Computed properties of Co3Si7 (Im-3m)

The starting structure is a guess, made by putting other elements into a known structure and scaling its cell.

How was it computed?
The geometry is from HSE06 (our DFT code, 420 eV cutoff) under symmetry constraints. Values from the machine-learned potential MACE-MPA-0, r2SCAN+rVV10 (our DFT code) and PBEsol (our DFT code) follow a separate relaxation.

Computing times, on virtual CPUs of a shared AMD EPYC server
Method | k-points | One run
HSE06 (our DFT code) | 4×4×4 | 54 s on 4 CPUs
HSE06 (VASP) | 2×2×2 | not given
PBEsol (our DFT code) | 4×4×4 | 15 s on 1 CPU
r2SCAN (our DFT code) | 4×4×4 | 23 s on 1 CPU
rMGGAC (VASP) | 4×4×4 | not given
r2SCAN+rVV10 (our DFT code) | 4×4×4 | 16 s on 1 CPU
B3LYP+SOC (our DFT code) | 2×2×2 | 2.3 min on 4 CPUs
MACE-MPA-0 | n/a | under 1 s on 1 CPU
One run is the wall time to compute the 20-atom cell from scratch, at fixed geometry with those k-points, plus any analysis of its bands, orbitals and charges, which differs between methods. Semilocal runs correct the energies, forces and stresses of HSE06 (VASP) and B3LYP+SOC (our DFT code) for a coarse k-mesh, and a single run's time leaves them out.

The properties listed below are for a state with no moment on Co.

What does the calculation predict?
Property | HSE06 | MACE-MPA-0 | r2SCAN+rVV10 | PBEsol
Formation energy (eV/atom) | −0.217 | −0.358 | −0.267 | −0.485
Bulk modulus (GPa) | n/a | 165 | n/a | 187
Shear modulus (GPa) | n/a | 84 | n/a | 119

The tight-binding model GFN1-xTB disagrees on the shear modulus, giving 11 GPa.

What is known of its stability?
At 0 K, PBEsol finds no imaginary vibration at the zone centre.

Where are the atoms?
data_Co3Si7
_symmetry_space_group_name_H-M 'Im-3m'
_symmetry_Int_Tables_number 229
_cell_length_a 7.868
_cell_length_b 7.868
_cell_length_c 7.868
_cell_angle_alpha 90
_cell_angle_beta 90
_cell_angle_gamma 90
loop_
_atom_site_label
_atom_site_fract_x
_atom_site_fract_y
_atom_site_fract_z
Si1 0 0.25 0.5
Si2 0.1657 0.1657 0.1657
Co1 0 0 0.343